Relaxed structures from a DFT study of the reaction N-H* + HfCl4 → N-HfCl3* + HCl (first ligand exchange) on amorphous Si3N4 with 4.3 NH2 and 4.3 NH per nm²

They can include metastable forms and reference structures, such as a clean host or a free molecule. Learned potentials proposed many of the starting structures, and made any amorphous part.

A slab (Cl3H27HfN46Si31), relaxed in r2SCAN+rVV10 with the first 39 atoms held:
108
Lattice="10.7284 0 0 0.5929 10.8538 0 0 0 25" pbc="T T F"
H 2.188 4.547 6
H 5.754 2.33 6.18
H 10.494 4.26 6.169
H 3.997 7.335 6.398
H 6.981 8.052 6.418
H 3.483 2.948 6.589
H 6.258 10.457 6.727
H 5.228 4.858 6.786
Si 1.007 4.578 6.898
H 1.956 8.568 7.009
H 10.335 1.802 7.178
N 3.734 6.919 7.282
Si 5.192 1.868 7.478
N 3.711 2.662 7.536
N 8.811 6.255 7.483
H 2.967 10.382 7.474
N 5.474 0.144 7.553
H 8.732 0.884 7.606
H 11.187 8.916 7.608
N 0.959 6.191 7.706
Si 7.428 7.49 7.714
N 8.138 0.096 7.828
Si 4.791 5.75 7.882
Si 2.231 7.385 7.867
N 10.335 8.554 8.019
N 1.193 3.546 8.276
Si 10.277 6.88 8.401
N 3.258 10.443 8.433
Si 10.619 2.415 8.501
N 6.178 6.616 8.522
Si 6.696 0.455 8.708
N 6.376 2.136 8.84
Si 2.89 3.427 8.774
Si 9.291 9.658 8.783
Si 8.696 4.95 8.914
N 7.897 8.588 8.904
N 9.094 3.269 8.985
N 3.942 4.813 9.137
N 2.371 7.853 9.543
Si 2.261 0.794 9.619
N 0.537 1.128 9.554
Si 3.489 9.26 9.631
Si 7.504 3.027 9.836
N 9.794 5.973 9.778
N 7.275 4.738 9.893
N 3.042 2.28 10.031
N 4.983 8.629 10.003
Si 6.641 8.914 10.042
Si 6.426 6.2 10.215
N 7.107 10.528 10.345
N 9.648 10.51 10.318
Si 3.927 5.096 10.826
N 3.434 10.563 10.808
Si 10.532 0.249 10.888
Si 1.967 7.068 11.102
N 7.039 7.586 11.1
N 5.013 6.286 11.24
N 2.302 5.344 11.278
N 7.819 2.447 11.447
Si 10.03 5.745 11.428
Si 8.428 10.316 11.513
Si 3.691 2.453 11.633
N 4.655 3.8 11.6
Si 4.708 7.942 11.621
N 0.962 9.669 11.613
N 10.523 4.093 11.725
N 0.384 7.041 11.758
N 3.039 7.992 12.135
N 4.764 1.264 12.232
Si 9.452 2.774 12.249
N 10.525 1.365 12.255
Si 4.394 10.705 12.264
Si 1.414 4.274 12.354
Si 10.637 8.56 12.432
N 8.96 8.843 12.377
Si 6.486 1.77 12.545
H 5.108 4.025 12.483
N 8.733 6.012 12.504
Si 7.911 7.494 12.556
N 5.266 9.276 12.592
N 2.28 2.74 12.688
Si 2.145 9.349 12.837
N 7.406 0.375 12.893
Si 1.291 1.366 13.203
H 8.567 5.299 13.204
N 2.936 10.824 13.301
H 5.742 9.11 13.473
H 7.907 10.689 13.741
N 6.288 2.894 13.788
N 9.122 3.262 13.876
N 0.867 8.8 13.877
H 6.974 3.597 14.004
N 1.319 4.773 13.981
N 7.015 7.599 14.028
H 0.946 5.684 14.213
H 9.86 3.8 14.317
H 6.346 6.869 14.251
H 8.618 2.676 14.525
H 5.581 2.777 14.5
H 0.981 8.142 14.634
N 0.957 1.806 14.888
H 7.553 7.81 14.858
H 10.718 2.05 15.068
Hf 2.462 3.616 15.209
Cl 4.313 5.156 15.169
H 1.227 1.055 15.517
Cl 3.917 1.721 15.712
Cl 1.415 4.133 17.231

A slab (Cl3H27HfN46Si31), relaxed in r2SCAN+rVV10 with the first 39 atoms held:
108
Lattice="10.7284 0 0 0.5929 10.8538 0 0 0 25" pbc="T T F"
H 2.188 4.547 6
H 5.754 2.33 6.18
H 10.494 4.26 6.169
H 3.997 7.335 6.398
H 6.981 8.052 6.418
H 3.483 2.948 6.589
H 6.258 10.457 6.727
H 5.228 4.858 6.786
Si 1.007 4.578 6.898
H 1.956 8.568 7.009
H 10.335 1.802 7.178
N 3.734 6.919 7.282
Si 5.192 1.868 7.478
N 3.711 2.662 7.536
N 8.811 6.255 7.483
H 2.967 10.382 7.474
N 5.474 0.144 7.553
H 8.732 0.884 7.606
H 11.187 8.916 7.608
N 0.959 6.191 7.706
Si 7.428 7.49 7.714
N 8.138 0.096 7.828
Si 4.791 5.75 7.882
Si 2.231 7.385 7.867
N 10.335 8.554 8.019
N 1.193 3.546 8.276
Si 10.277 6.88 8.401
N 3.258 10.443 8.433
Si 10.619 2.415 8.501
N 6.178 6.616 8.522
Si 6.696 0.455 8.708
N 6.376 2.136 8.84
Si 2.89 3.427 8.774
Si 9.291 9.658 8.783
Si 8.696 4.95 8.914
N 7.897 8.588 8.904
N 9.094 3.269 8.985
N 3.942 4.813 9.137
N 2.371 7.853 9.543
Si 2.261 0.794 9.62
N 0.537 1.128 9.554
Si 3.488 9.26 9.631
Si 7.503 3.028 9.837
N 9.794 5.973 9.778
N 7.275 4.739 9.894
N 3.043 2.28 10.032
N 4.982 8.628 10.002
Si 6.64 8.915 10.041
Si 6.425 6.2 10.215
N 7.107 10.528 10.344
N 9.647 10.511 10.317
Si 3.927 5.095 10.825
N 3.433 10.562 10.808
Si 10.532 0.25 10.888
Si 1.969 7.068 11.102
N 7.036 7.587 11.101
N 5.012 6.286 11.24
N 2.302 5.344 11.277
N 7.816 2.45 11.45
Si 10.032 5.745 11.428
Si 8.427 10.314 11.513
Si 3.691 2.453 11.635
N 4.656 3.8 11.603
Si 4.708 7.943 11.62
N 0.962 9.669 11.612
N 10.524 4.093 11.722
N 0.386 7.041 11.756
N 3.039 7.993 12.135
N 4.763 1.263 12.233
N 10.523 1.366 12.255
Si 9.451 2.777 12.251
Si 4.393 10.705 12.266
Si 1.414 4.274 12.353
Si 10.637 8.559 12.431
N 8.962 8.84 12.374
Si 6.487 1.768 12.547
H 5.086 4.04 12.493
N 8.738 6.015 12.506
Si 7.911 7.493 12.555
N 5.263 9.275 12.594
N 2.28 2.741 12.688
Si 2.144 9.349 12.837
N 7.402 0.37 12.89
Si 1.289 1.367 13.203
H 8.565 5.295 13.198
N 2.933 10.825 13.301
H 5.76 9.118 13.465
H 7.922 10.693 13.745
N 6.302 2.869 13.813
N 9.123 3.267 13.873
N 0.866 8.8 13.876
H 6.919 3.644 13.977
N 1.317 4.777 13.978
N 7.01 7.6 14.024
H 0.945 5.69 14.207
H 6.302 6.898 14.217
H 9.846 3.817 14.323
H 8.562 2.727 14.515
H 5.565 2.777 14.497
H 0.979 8.145 14.636
N 0.947 1.816 14.885
H 7.554 7.746 14.864
H 10.704 2.063 15.047
Cl 4.32 5.147 15.135
Hf 2.455 3.618 15.206
H 1.206 1.067 15.521
Cl 3.903 1.721 15.716
Cl 1.425 4.157 17.23
